Relaxed structures from a DFT study of S substituting for Ni at the (110) twin boundary in MnP-type NiSi

They can include metastable forms and reference structures, such as a clean host or a free molecule. Learned potentials proposed many of the starting structures, and made any amorphous part.

A periodic cell (Ni71SSi72), relaxed in r2SCAN with the first 24 atoms held:
144
Lattice="5.5689 6.1081 0 -5.5689 6.1081 0 0 0 25.0817" pbc="T T T"
Ni -0.311 5.533 0.007
Ni -0.311 11.641 0.007
Si -0.963 3.313 0.412
Si -0.963 9.421 0.412
Si -1.763 7.01 0.972
Si 3.806 7.011 0.972
Ni 0.387 1.621 1.335
Ni -2.457 4.832 1.305
Ni 3.112 4.832 1.305
Ni 0.387 7.729 1.335
Si -4.619 5.471 1.932
Si 0.95 5.47 1.932
Si -1.834 2.417 23.15
Si -1.834 8.524 23.15
Ni -2.398 4.675 23.747
Ni 3.171 4.675 23.747
Ni 0.327 1.778 23.777
Ni 0.327 7.886 23.777
Si 1.022 3.957 24.109
Si 1.022 10.065 24.109
Si -3.747 6.367 24.67
Si 1.822 6.367 24.67
Ni -3.096 8.587 25.075
Ni 2.473 8.587 25.075
Si 1.887 3.087 2.227
Si 1.884 9.196 2.228
Ni -0.351 3.766 2.72
Ni -0.349 9.874 2.723
Ni -3.113 6.911 2.85
Ni 2.452 6.909 2.858
Si -0.911 1.543 3.262
Si -0.904 7.651 3.266
Si -1.846 5.182 3.615
Si 3.725 5.182 3.615
Ni -2.445 2.962 4.178
Ni -5.225 5.937 4.154
Ni 0.351 5.936 4.151
Ni -2.435 9.065 4.181
Si 0.946 3.672 4.621
Si 0.943 9.795 4.635
Si -3.709 7.364 5.065
Si 1.856 7.37 5.079
Ni -0.353 1.992 5.504
Ni 2.451 5.094 5.541
Ni -0.332 8.104 5.519
Ni -3.126 5.112 5.55
Si -0.943 5.824 6.032
Si 4.641 5.844 6.067
Si -1.894 3.382 6.439
Si -1.841 9.507 6.444
Ni 0.293 4.083 6.904
Ni 0.338 10.244 6.939
Ni 3.115 7.232 7.005
Ni -2.402 7.25 6.965
Si 0.946 1.852 7.39
Si 0.901 7.983 7.447
Si 1.739 5.566 7.684
Si -3.671 5.555 7.846
Ni 2.441 3.199 8.322
Ni -0.352 6.223 8.323
Ni 5.31 6.287 8.269
Ni 2.412 9.409 8.365
Si -0.936 3.975 8.882
Si -0.692 10.28 9.047
Si 3.691 7.686 9.236
Si -1.873 7.641 9.254
S 2.797 5.003 9.562
Ni 0.299 2.21 9.669
Ni 0.334 8.386 9.687
Ni -2.428 5.404 9.805
Si -4.709 6.038 10.302
Si 0.578 6.171 10.415
Si 1.905 9.765 10.649
Si 1.693 3.552 10.766
Ni -0.39 4.269 11.25
Ni -3.157 7.504 11.179
Ni 2.376 7.504 11.225
Ni -0.202 10.382 11.413
Si -1.057 2.055 11.578
Si -1.023 8.253 11.602
Si -1.83 5.827 12.165
Si 3.782 5.827 12.276
Ni 0.341 0.557 12.566
Ni -2.451 3.588 12.59
Ni 3.066 3.604 12.587
Ni 0.305 6.681 12.629
Si 0.969 8.9 13.002
Si 0.909 2.756 13.082
Si -3.798 5.18 13.544
Si 1.748 5.195 13.555
Ni -0.391 4.488 13.936
Ni -3.099 7.372 13.868
Ni 2.47 7.385 13.892
Ni -0.387 10.6 13.954
Si -0.962 6.739 14.523
Si 4.637 6.761 14.503
Si -1.89 3.026 14.833
Si -1.894 9.123 14.823
Ni 0.344 8.445 15.315
Ni 0.343 2.349 15.35
Ni -2.457 5.309 15.449
Ni 3.116 5.319 15.42
Si 0.911 4.578 15.864
Si 0.915 10.679 15.855
Si -3.71 7.046 16.214
Si 1.854 7.043 16.215
Ni -0.346 6.297 16.744
Ni 5.223 6.292 16.727
Ni 2.439 3.163 16.777
Ni 2.436 9.267 16.78
Si -0.949 2.444 17.247
Si -0.945 8.552 17.228
Si -1.86 4.875 17.665
Si 3.709 4.877 17.653
Ni 0.34 4.148 18.11
Ni 0.339 10.255 18.102
Ni -2.448 7.133 18.16
Ni 3.119 7.132 18.16
Si -4.65 6.419 18.637
Si 0.924 6.419 18.643
Si 1.856 2.745 19.032
Si 1.854 8.855 19.034
Ni -0.339 2.031 19.529
Ni -0.34 8.137 19.52
Ni -3.13 5.02 19.57
Ni 2.443 5.018 19.568
Si -0.932 4.29 20.013
Si -0.93 10.397 20.007
Si -1.843 6.717 20.45
Si 3.726 6.717 20.449
Ni -2.442 2.868 20.932
Ni -5.226 5.996 20.897
Ni 0.343 5.995 20.899
Ni -2.44 8.975 20.929
Si 0.935 2.114 21.462
Si 0.931 8.222 21.459
Si -3.693 4.588 21.819
Si 1.879 4.588 21.818
Ni -0.33 3.846 22.227
Ni -0.331 9.956 22.226
Ni -3.133 6.815 22.36
Ni 2.435 6.816 22.36
Si -0.896 6.137 22.852
Si 4.672 6.137 22.851

A periodic cell (Ni71SSi72), relaxed in r2SCAN with the first 24 atoms held:
144
Lattice="5.5689 6.1081 0 -5.5689 6.1081 0 0 0 25.0817" pbc="T T T"
Ni -0.311 5.533 0.007
Ni -0.311 11.641 0.007
Si -0.963 3.313 0.412
Si -0.963 9.421 0.412
Si -1.763 7.01 0.972
Si 3.806 7.011 0.972
Ni 0.387 1.621 1.335
Ni -2.457 4.832 1.305
Ni 3.112 4.832 1.305
Ni 0.387 7.729 1.335
Si -4.619 5.471 1.932
Si 0.95 5.47 1.932
Si -1.834 2.417 23.15
Si -1.834 8.524 23.15
Ni -2.398 4.675 23.747
Ni 3.171 4.675 23.747
Ni 0.327 1.778 23.777
Ni 0.327 7.886 23.777
Si 1.022 3.957 24.109
Si 1.022 10.065 24.109
Si -3.747 6.367 24.67
Si 1.822 6.367 24.67
Ni -3.096 8.587 25.075
Ni 2.473 8.587 25.075
Si 1.885 3.087 2.231
Si 1.879 9.199 2.225
Ni -0.35 3.769 2.722
Ni -0.356 9.882 2.725
Ni -3.12 6.913 2.855
Ni 2.449 6.914 2.854
Si -0.915 1.551 3.259
Si -0.915 7.661 3.262
Si -1.846 5.188 3.607
Si 3.715 5.188 3.617
Ni -5.233 5.942 4.148
Ni 0.343 5.949 4.143
Ni -2.448 2.969 4.171
Ni -2.446 9.074 4.189
Si 0.942 3.699 4.635
Si 0.939 9.798 4.63
Si -3.737 7.379 5.059
Si 1.843 7.38 5.066
Ni -0.349 2.009 5.505
Ni -3.132 5.126 5.53
Ni 2.439 5.13 5.548
Ni -0.352 8.113 5.513
Si -0.93 5.83 6.034
Si 4.628 5.853 6.048
Si -1.875 3.411 6.423
Si -1.874 9.528 6.445
Ni 0.344 4.14 6.928
Ni -2.444 7.241 6.943
Ni 0.314 10.246 6.921
Ni 3.124 7.258 6.97
Si 0.941 1.895 7.414
Si 0.945 7.991 7.405
Si -3.765 5.568 7.803
Si 1.869 5.555 7.862
Ni -0.307 6.262 8.285
Ni 5.212 6.309 8.302
Ni 2.403 9.436 8.333
Ni 2.445 3.316 8.383
Si -0.974 4.065 8.814
Si -0.925 10.206 8.89
Si -1.724 7.776 9.048
Si 3.657 7.731 9.227
Ni 0.263 2.387 9.566
Ni 0.359 8.451 9.646
Ni -2.487 5.425 9.662
Ni 3.134 5.507 9.794
Si -4.815 6.24 10.326
Si 0.895 6.171 10.307
Si 1.801 3.8 10.607
Si 1.823 9.884 10.623
S -2.771 7.207 10.903
Ni -0.343 4.397 11.18
Ni 2.433 7.627 11.199
Ni -0.37 10.569 11.187
Si -0.921 2.191 11.538
Si -0.784 8.422 11.68
Si 3.704 5.926 12.162
Si -1.697 5.834 12.321
Ni -2.42 3.672 12.512
Ni 3.106 3.673 12.535
Ni 0.255 0.562 12.623
Ni 0.364 6.721 12.618
Si 0.992 2.797 13.056
Si 1.093 8.948 13.089
Si -3.785 5.246 13.525
Si 1.792 5.212 13.571
Ni -0.352 4.484 13.917
Ni 2.478 7.376 13.916
Ni -0.36 10.606 13.919
Ni -3.127 7.404 13.976
Si -0.953 6.771 14.53
Si 4.625 6.754 14.537
Si -1.87 3.035 14.803
Si -1.876 9.155 14.786
Ni 0.358 8.464 15.325
Ni 0.352 2.358 15.358
Ni -2.438 5.306 15.45
Ni 3.124 5.316 15.458
Si 0.923 10.691 15.842
Si 0.918 4.584 15.861
Si -3.716 7.036 16.241
Si 1.855 7.049 16.223
Ni -0.34 6.297 16.748
Ni 5.231 6.29 16.747
Ni 2.453 3.163 16.766
Ni 2.445 9.277 16.77
Si -0.948 2.444 17.24
Si -0.939 8.558 17.231
Si -1.857 4.878 17.667
Si 3.719 4.868 17.669
Ni 0.345 4.142 18.102
Ni 0.348 10.256 18.107
Ni -2.439 7.137 18.166
Ni 3.123 7.134 18.157
Si -4.639 6.418 18.649
Si 0.926 6.414 18.649
Si 1.862 2.747 19.03
Si 1.86 8.854 19.029
Ni -0.336 2.028 19.526
Ni -0.335 8.135 19.524
Ni -3.123 5.017 19.574
Ni 2.445 5.015 19.571
Si -0.926 4.286 20.009
Si -0.926 10.393 20.011
Si 3.729 6.715 20.449
Si -1.837 6.715 20.452
Ni -2.438 2.864 20.93
Ni -5.223 5.992 20.901
Ni 0.346 5.992 20.901
Ni -2.437 8.973 20.932
Si 0.936 2.111 21.461
Si 0.936 8.22 21.46
Si -3.688 4.584 21.82
Si 1.881 4.585 21.819
Ni -0.328 3.845 22.226
Ni -0.328 9.953 22.228
Ni -3.131 6.813 22.36
Ni 2.437 6.814 22.36
Si -0.894 6.136 22.854
Si 4.673 6.137 22.853

A periodic cell (Ni71SSi72), relaxed in r2SCAN with the first 24 atoms held:
144
Lattice="5.5689 6.1081 0 -5.5689 6.1081 0 0 0 25.0817" pbc="T T T"
Ni -0.311 5.533 0.007
Ni -0.311 11.641 0.007
Si -0.963 3.313 0.412
Si -0.963 9.421 0.412
Si -1.763 7.01 0.972
Si 3.806 7.011 0.972
Ni 0.387 1.621 1.335
Ni -2.457 4.832 1.305
Ni 3.112 4.832 1.305
Ni 0.387 7.729 1.335
Si -4.619 5.471 1.932
Si 0.95 5.47 1.932
Si -1.834 2.417 23.15
Si -1.834 8.524 23.15
Ni -2.398 4.675 23.747
Ni 3.171 4.675 23.747
Ni 0.327 1.778 23.777
Ni 0.327 7.886 23.777
Si 1.022 3.957 24.109
Si 1.022 10.065 24.109
Si -3.747 6.367 24.67
Si 1.822 6.367 24.67
Ni -3.096 8.587 25.075
Ni 2.473 8.587 25.075
Si 1.884 3.09 2.227
Si 1.884 9.199 2.226
Ni -0.349 3.775 2.723
Ni -0.351 9.885 2.722
Ni -3.117 6.917 2.858
Ni 2.452 6.92 2.85
Si -0.91 1.556 3.259
Si -0.914 7.666 3.254
Si -1.839 5.197 3.615
Si 3.727 5.2 3.614
Ni -5.217 5.963 4.149
Ni 0.347 5.963 4.143
Ni -2.433 2.975 4.178
Ni -2.438 9.087 4.175
Si 0.957 3.711 4.622
Si 0.96 9.817 4.615
Si -3.708 7.393 5.079
Si 1.846 7.395 5.066
Ni -0.327 2.02 5.509
Ni -3.114 5.146 5.541
Ni 2.446 5.147 5.547
Ni -0.344 8.138 5.496
Si -0.925 5.878 6.047
Si 4.629 5.874 6.03
Si -1.827 3.441 6.411
Si -1.877 9.527 6.413
Ni 0.358 4.161 6.903
Ni 0.353 10.277 6.884
Ni -2.432 7.281 6.992
Ni 3.125 7.286 6.96
Si 0.953 1.924 7.426
Si 0.926 8.029 7.407
Si -3.711 5.571 7.833
Si 1.807 5.61 7.827
Ni -0.354 6.319 8.304
Ni 5.226 6.339 8.269
Ni 2.485 9.435 8.29
Ni 2.455 3.333 8.385
Si -0.977 10.238 8.731
Si -0.893 4.095 8.847
Si 3.691 7.694 9.243
Si -1.837 7.749 9.282
Ni 0.339 8.448 9.648
Ni 0.342 2.379 9.669
Ni -2.392 5.511 9.745
Ni 3.054 5.515 9.713
Si -4.576 6.283 10.149
Si 0.866 6.142 10.274
Si 2.222 9.693 10.527
Si 1.875 3.78 10.655
S 0.125 10.386 10.78
Ni -0.332 4.363 11.225
Ni 2.432 7.522 11.236
Ni -3.122 7.593 11.22
Si -0.981 2.144 11.573
Si -0.978 8.294 11.711
Si -1.841 5.844 12.145
Si 3.725 5.786 12.18
Ni 0.301 0.564 12.585
Ni -2.478 3.596 12.587
Ni 3.042 3.576 12.63
Ni 0.332 6.633 12.554
Si 0.934 2.756 13.023
Si 0.991 8.8 13.166
Si -3.84 5.162 13.525
Si 1.719 5.141 13.57
Ni -0.423 4.449 13.91
Ni -3.11 7.335 13.871
Ni 2.478 7.284 13.895
Ni -0.413 10.552 13.933
Si -0.939 6.712 14.497
Si 4.627 6.684 14.51
Si -1.903 2.969 14.82
Si -1.895 9.078 14.821
Ni 0.331 2.292 15.31
Ni -2.472 5.269 15.405
Ni 3.093 5.268 15.445
Ni 0.344 8.401 15.379
Si 0.876 4.527 15.849
Si 0.906 10.648 15.848
Si -3.716 7.004 16.204
Si 1.849 6.992 16.237
Ni 5.215 6.249 16.738
Ni -0.361 6.255 16.74
Ni 2.422 3.124 16.766
Ni 2.432 9.236 16.781
Si -0.953 2.405 17.223
Si -0.969 8.515 17.25
Si -1.879 4.847 17.648
Si 3.693 4.838 17.659
Ni 0.324 4.119 18.098
Ni 0.328 10.22 18.099
Ni -2.464 7.101 18.165
Ni 3.113 7.101 18.163
Si -4.659 6.388 18.639
Si 0.908 6.388 18.647
Si 1.846 2.725 19.027
Si 1.848 8.826 19.035
Ni -0.348 2.007 19.515
Ni -0.348 8.116 19.527
Ni -3.135 4.992 19.564
Ni 2.434 4.994 19.571
Si -0.936 4.27 20.007
Si -0.934 10.378 20.009
Si 3.72 6.698 20.45
Si -1.853 6.695 20.451
Ni -2.446 2.851 20.93
Ni -5.231 5.981 20.898
Ni 0.336 5.979 20.901
Ni -2.448 8.958 20.929
Si 0.924 2.101 21.456
Si 0.927 8.208 21.463
Si -3.69 4.58 21.817
Si 1.878 4.577 21.819
Ni -0.331 3.84 22.226
Ni -0.33 9.948 22.226
Ni -3.136 6.81 22.362
Ni 2.435 6.808 22.362
Si -0.898 6.134 22.853
Si 4.673 6.134 22.852

A periodic cell (Ni71SSi72), relaxed in r2SCAN with the first 24 atoms held:
144
Lattice="5.5689 6.1081 0 -5.5689 6.1081 0 0 0 25.0817" pbc="T T T"
Ni -0.311 5.533 0.007
Ni -0.311 11.641 0.007
Si -0.963 3.313 0.412
Si -0.963 9.421 0.412
Si -1.763 7.01 0.972
Si 3.806 7.011 0.972
Ni 0.387 1.621 1.335
Ni -2.457 4.832 1.305
Ni 3.112 4.832 1.305
Ni 0.387 7.729 1.335
Si -4.619 5.471 1.932
Si 0.95 5.47 1.932
Si -1.834 2.417 23.15
Si -1.834 8.524 23.15
Ni -2.398 4.675 23.747
Ni 3.171 4.675 23.747
Ni 0.327 1.778 23.777
Ni 0.327 7.886 23.777
Si 1.022 3.957 24.109
Si 1.022 10.065 24.109
Si -3.747 6.367 24.67
Si 1.822 6.367 24.67
Ni -3.096 8.587 25.075
Ni 2.473 8.587 25.075
Si 1.891 3.078 2.229
Si 1.89 9.187 2.228
Ni -0.346 3.752 2.72
Ni -0.347 9.862 2.721
Ni -3.111 6.89 2.855
Ni 2.457 6.891 2.853
Si -0.902 1.52 3.261
Si -0.901 7.629 3.263
Si -1.854 5.15 3.619
Si 3.711 5.15 3.624
Ni -2.445 2.921 4.18
Ni -5.23 5.897 4.15
Ni 0.342 5.899 4.151
Ni -2.445 9.029 4.181
Si 0.938 3.64 4.635
Si 0.936 9.749 4.637
Si -3.718 7.318 5.07
Si 1.854 7.318 5.065
Ni -0.345 1.932 5.509
Ni -0.346 8.041 5.511
Ni -3.123 5.057 5.554
Ni 2.444 5.055 5.564
Si -0.925 5.766 6.056
Si 4.642 5.765 6.054
Si -1.867 3.33 6.431
Si -1.867 9.438 6.438
Ni 0.339 4.041 6.924
Ni 0.328 10.147 6.932
Ni -2.451 7.162 6.972
Ni 3.12 7.163 6.967
Si 0.909 1.77 7.422
Si 0.925 7.878 7.405
Si -3.727 5.449 7.847
Si 1.847 5.451 7.865
Ni 2.441 3.173 8.343
Ni -0.33 6.161 8.319
Ni 5.21 6.171 8.318
Ni 2.437 9.298 8.338
Si -0.948 3.911 8.836
Si -0.935 10.058 8.886
Si 3.626 7.545 9.235
Si -1.863 7.566 9.208
Ni 0.279 2.16 9.649
Ni 0.357 8.324 9.603
Ni -2.417 5.329 9.744
Ni 3.106 5.316 9.792
Si -4.679 5.999 10.259
Si 0.838 6.045 10.344
Si 1.717 3.67 10.463
Si 1.865 9.751 10.592
Ni -3.118 7.354 11.126
Ni -0.367 4.219 11.162
Ni 2.342 7.505 11.206
Ni -0.29 10.37 11.191
Si -1.102 2.048 11.512
Si -0.958 8.233 11.464
Si 3.757 5.72 12.031
Si -1.709 5.785 12.039
S 2.61 3.038 12.426
Ni 0.258 0.546 12.522
Ni -2.448 3.65 12.548
Ni 0.288 6.831 12.634
Si 0.909 9.105 12.969
Si 0.485 2.731 13.203
Si -3.685 5.384 13.53
Si 1.915 5.553 13.518
Ni -0.299 4.701 13.917
Ni -0.314 10.785 13.973
Ni -3.177 7.649 14.11
Ni 2.401 7.722 14.053
Si -0.978 6.94 14.512
Si 4.625 6.936 14.493
Si -1.839 3.269 14.85
Si -1.804 9.358 14.974
Ni 3.141 5.489 15.424
Ni 0.34 8.648 15.356
Ni 0.337 2.544 15.456
Ni -2.426 5.497 15.476
Si 0.961 4.762 15.851
Si 0.958 10.865 15.862
Si -3.745 7.186 16.314
Si 1.833 7.194 16.258
Ni -0.344 6.44 16.747
Ni 5.22 6.433 16.749
Ni 2.428 3.317 16.834
Ni 2.438 9.414 16.785
Si -0.98 2.571 17.295
Si -0.943 8.675 17.283
Si -1.845 5.003 17.68
Si 3.728 5.011 17.669
Ni 0.345 4.249 18.116
Ni 0.35 10.371 18.125
Ni -2.444 7.248 18.206
Ni 3.117 7.247 18.194
Si 0.927 6.511 18.65
Si -4.647 6.513 18.668
Si 1.842 8.954 19.042
Si 1.834 2.834 19.067
Ni -0.343 8.214 19.546
Ni -0.347 2.11 19.563
Ni -3.13 5.098 19.587
Ni 2.438 5.092 19.567
Si -0.943 4.357 20.014
Si -0.943 10.462 20.017
Si -1.831 6.774 20.473
Si 3.73 6.771 20.468
Ni -2.442 2.917 20.937
Ni -5.228 6.04 20.908
Ni 0.346 6.041 20.9
Ni -2.438 9.027 20.942
Si 0.945 2.151 21.481
Si 0.942 8.261 21.47
Si -3.704 4.617 21.827
Si 1.867 4.621 21.822
Ni -0.338 3.871 22.226
Ni -0.338 9.978 22.231
Ni -3.14 6.833 22.367
Ni 2.427 6.835 22.365
Si -0.902 6.146 22.855
Si 4.663 6.149 22.858

A periodic cell (Ni71SSi72), relaxed in r2SCAN with the first 24 atoms held:
144
Lattice="5.5689 6.1081 0 -5.5689 6.1081 0 0 0 25.0817" pbc="T T T"
Ni -0.311 5.533 0.007
Ni -0.311 11.641 0.007
Si -0.963 3.313 0.412
Si -0.963 9.421 0.412
Si -1.763 7.01 0.972
Si 3.806 7.011 0.972
Ni 0.387 1.621 1.335
Ni -2.457 4.832 1.305
Ni 3.112 4.832 1.305
Ni 0.387 7.729 1.335
Si -4.619 5.471 1.932
Si 0.95 5.47 1.932
Si -1.834 2.417 23.15
Si -1.834 8.524 23.15
Ni -2.398 4.675 23.747
Ni 3.171 4.675 23.747
Ni 0.327 1.778 23.777
Ni 0.327 7.886 23.777
Si 1.022 3.957 24.109
Si 1.022 10.065 24.109
Si -3.747 6.367 24.67
Si 1.822 6.367 24.67
Ni -3.096 8.587 25.075
Ni 2.473 8.587 25.075
Si 1.883 3.088 2.233
Si 1.886 9.196 2.235
Ni -0.354 3.772 2.733
Ni -0.351 9.885 2.723
Ni -3.12 6.911 2.857
Ni 2.451 6.91 2.857
Si -0.909 1.544 3.262
Si -0.918 7.657 3.253
Si -1.861 5.182 3.636
Si 3.72 5.188 3.631
Ni 0.331 5.937 4.147
Ni -2.444 2.958 4.189
Ni -5.226 5.941 4.167
Ni -2.439 9.077 4.185
Si 0.949 3.691 4.634
Si 0.944 9.8 4.636
Si -3.694 7.36 5.07
Si 1.822 7.373 5.06
Ni -0.345 1.995 5.504
Ni -0.359 8.098 5.488
Ni -3.126 5.115 5.591
Ni 2.441 5.123 5.563
Si -0.928 5.829 6.062
Si 4.641 5.856 6.086
Si -1.873 3.378 6.448
Si -1.818 9.538 6.436
Ni 0.334 4.107 6.933
Ni 3.079 7.239 6.947
Ni 0.35 10.255 6.923
Ni -2.419 7.237 7.012
Si 1.004 1.9 7.35
Si 0.855 7.963 7.41
Si 1.847 5.495 7.885
Si -3.752 5.581 7.909
Ni 2.515 3.298 8.338
Ni 2.357 9.407 8.325
Ni -0.355 6.236 8.359
Ni 5.238 6.338 8.422
Si -1.029 4.053 8.771
Si -0.888 10.126 8.881
Si 3.166 7.471 9.207
Si -1.928 7.641 9.309
S -0.292 2.117 9.643
Ni 0.315 8.336 9.671
Ni -2.437 5.38 9.835
Ni 3.104 5.303 9.88
Si 0.831 5.965 10.337
Si -4.61 5.945 10.4
Si 1.821 3.5 10.579
Si 1.857 9.711 10.628
Ni -0.324 10.348 11.242
Ni -0.321 4.265 11.329
Ni -3.106 7.442 11.321
Ni 2.324 7.434 11.29
Si -0.985 8.184 11.598
Si -1.118 2.055 11.739
Si 3.759 5.758 12.137
Si -1.789 5.782 12.201
Ni 0.315 0.518 12.563
Ni -2.496 3.584 12.579
Ni 3.135 3.582 12.551
Ni 0.322 6.624 12.608
Si 0.988 2.77 12.876
Si 0.949 8.852 13.007
Si 1.781 5.151 13.532
Si -3.799 5.179 13.556
Ni -0.377 4.475 13.923
Ni -3.113 7.363 13.897
Ni 2.474 7.352 13.893
Ni -0.377 10.575 13.898
Si -0.948 6.731 14.514
Si 4.636 6.718 14.499
Si -1.877 3.006 14.81
Si -1.882 9.114 14.802
Ni 0.355 2.335 15.269
Ni 0.351 8.436 15.314
Ni -2.455 5.302 15.442
Ni 3.121 5.294 15.42
Si 0.911 4.562 15.842
Si 0.907 10.665 15.844
Si -3.72 7.04 16.2
Si 1.864 7.03 16.207
Ni -0.338 6.282 16.735
Ni 5.228 6.281 16.727
Ni 2.444 3.155 16.756
Ni 2.45 9.26 16.761
Si -0.925 2.429 17.205
Si -0.94 8.542 17.219
Si 3.711 4.867 17.65
Si -1.851 4.86 17.655
Ni 0.347 4.135 18.093
Ni -2.446 7.123 18.142
Ni 3.131 7.128 18.148
Ni 0.344 10.243 18.095
Si -4.642 6.409 18.63
Si 0.932 6.409 18.636
Si 1.865 2.738 19.02
Si 1.864 8.847 19.022
Ni -0.332 2.023 19.513
Ni -0.334 8.129 19.511
Ni -3.123 5.01 19.561
Ni 2.448 5.011 19.564
Si -0.922 4.283 20.002
Si -0.923 10.39 20.003
Si -1.839 6.711 20.44
Si 3.731 6.713 20.442
Ni -2.437 2.863 20.925
Ni -5.223 5.992 20.891
Ni 0.347 5.992 20.896
Ni -2.436 8.97 20.924
Si 0.935 2.11 21.454
Si 0.934 8.219 21.454
Si -3.688 4.584 21.814
Si 1.882 4.583 21.814
Ni -0.327 3.844 22.223
Ni -0.328 9.953 22.224
Ni -3.13 6.812 22.354
Ni 2.439 6.813 22.356
Si -0.895 6.136 22.85
Si 4.675 6.136 22.847

A periodic cell (Ni71SSi72), relaxed in r2SCAN with the first 24 atoms held:
144
Lattice="5.5689 6.1081 0 -5.5689 6.1081 0 0 0 25.0817" pbc="T T T"
Ni -0.311 5.533 0.007
Ni -0.311 11.641 0.007
Si -0.963 3.313 0.412
Si -0.963 9.421 0.412
Si -1.763 7.01 0.972
Si 3.806 7.011 0.972
Ni 0.387 1.621 1.335
Ni -2.457 4.832 1.305
Ni 3.112 4.832 1.305
Ni 0.387 7.729 1.335
Si -4.619 5.471 1.932
Si 0.95 5.47 1.932
Si -1.834 2.417 23.15
Si -1.834 8.524 23.15
Ni -2.398 4.675 23.747
Ni 3.171 4.675 23.747
Ni 0.327 1.778 23.777
Ni 0.327 7.886 23.777
Si 1.022 3.957 24.109
Si 1.022 10.065 24.109
Si -3.747 6.367 24.67
Si 1.822 6.367 24.67
Ni -3.096 8.587 25.075
Ni 2.473 8.587 25.075
Si 1.884 3.092 2.228
Si 1.882 9.202 2.226
Ni -0.351 3.779 2.721
Ni -0.356 9.889 2.713
Ni -3.119 6.925 2.859
Ni 2.449 6.927 2.852
Si -0.914 1.567 3.261
Si -0.917 7.676 3.254
Si -1.832 5.207 3.604
Si 3.729 5.209 3.603
Ni -5.217 5.98 4.141
Ni 0.347 5.972 4.136
Ni -2.436 2.987 4.18
Ni -2.439 9.101 4.179
Si 0.952 3.722 4.622
Si 0.958 9.832 4.602
Si -3.714 7.415 5.076
Si 1.836 7.414 5.063
Ni -0.338 2.04 5.518
Ni -3.115 5.168 5.514
Ni 2.441 5.168 5.53
Ni -0.347 8.163 5.493
Si -0.932 5.906 6.035
Si 4.618 5.89 6.006
Si -1.85 3.466 6.426
Si -1.859 9.576 6.426
Ni 0.345 4.197 6.897
Ni 0.36 10.312 6.864
Ni -2.418 7.33 6.977
Ni 3.124 7.314 6.95
Si 0.965 1.976 7.407
Si 0.937 8.055 7.396
Si -3.672 5.589 7.776
Si 1.819 5.629 7.809
Ni 5.226 6.384 8.202
Ni -0.335 6.349 8.282
Ni 2.456 9.472 8.334
Ni 2.461 3.375 8.374
Si -0.919 4.132 8.836
Si -0.934 10.238 8.761
Si 3.711 7.743 9.229
Si -1.758 7.828 9.266
Ni 0.389 8.484 9.629
Ni 0.347 2.452 9.656
Ni -2.357 5.58 9.732
Ni 3.077 5.559 9.681
Si -4.441 6.476 9.951
Si 0.88 6.191 10.258
Si 2.054 9.845 10.572
Si 1.889 3.852 10.651
S 0.203 11.039 11.078
Ni -0.327 4.427 11.203
Ni 2.418 7.612 11.204
Ni -3.064 7.705 11.184
Si -0.966 2.203 11.556
Si -0.881 8.374 11.623
Si -1.854 5.913 12.124
Si 3.617 5.87 12.203
Ni 0.275 0.516 12.581
Ni -2.471 3.622 12.562
Ni 3.076 3.618 12.608
Ni 0.317 6.609 12.556
Si 0.967 2.722 13.014
Si 0.996 8.791 13.134
Si -3.821 5.134 13.566
Si 1.694 5.11 13.587
Ni -3.115 7.3 13.845
Ni -0.423 4.404 13.906
Ni 2.446 7.268 13.907
Ni -0.402 10.507 13.981
Si -0.948 6.676 14.486
Si 4.607 6.655 14.503
Si -1.913 2.943 14.806
Si -1.912 9.046 14.815
Ni 0.326 2.265 15.308
Ni -2.463 5.246 15.431
Ni 3.08 5.239 15.45
Ni 0.337 8.362 15.358
Si 0.863 4.495 15.857
Si 0.905 10.613 15.867
Si -3.722 6.983 16.199
Si 1.838 6.964 16.242
Ni -0.365 6.235 16.741
Ni 5.211 6.226 16.731
Ni 2.42 3.099 16.769
Ni 2.433 9.206 16.779
Si -0.951 2.385 17.222
Si -0.965 8.497 17.241
Si -1.878 4.82 17.658
Si 3.691 4.815 17.661
Ni 0.324 4.099 18.104
Ni 0.327 10.204 18.107
Ni -2.468 7.081 18.158
Ni 3.112 7.08 18.159
Si -4.663 6.373 18.635
Si 0.905 6.37 18.649
Si 1.848 2.706 19.029
Si 1.85 8.809 19.034
Ni -0.348 1.992 19.517
Ni -0.349 8.101 19.524
Ni -3.137 4.98 19.567
Ni 2.433 4.979 19.573
Si -0.936 4.257 20.01
Si -0.936 10.364 20.012
Si -1.856 6.685 20.448
Si 3.715 6.687 20.449
Ni -2.448 2.841 20.932
Ni -5.234 5.971 20.897
Ni 0.335 5.97 20.903
Ni -2.449 8.946 20.93
Si 0.922 2.092 21.457
Si 0.924 8.201 21.462
Si -3.689 4.574 21.818
Si 1.88 4.571 21.82
Ni -0.329 3.835 22.227
Ni -0.33 9.943 22.227
Ni -3.135 6.806 22.363
Ni 2.435 6.805 22.364
Si -0.896 6.132 22.854
Si 4.674 6.132 22.852
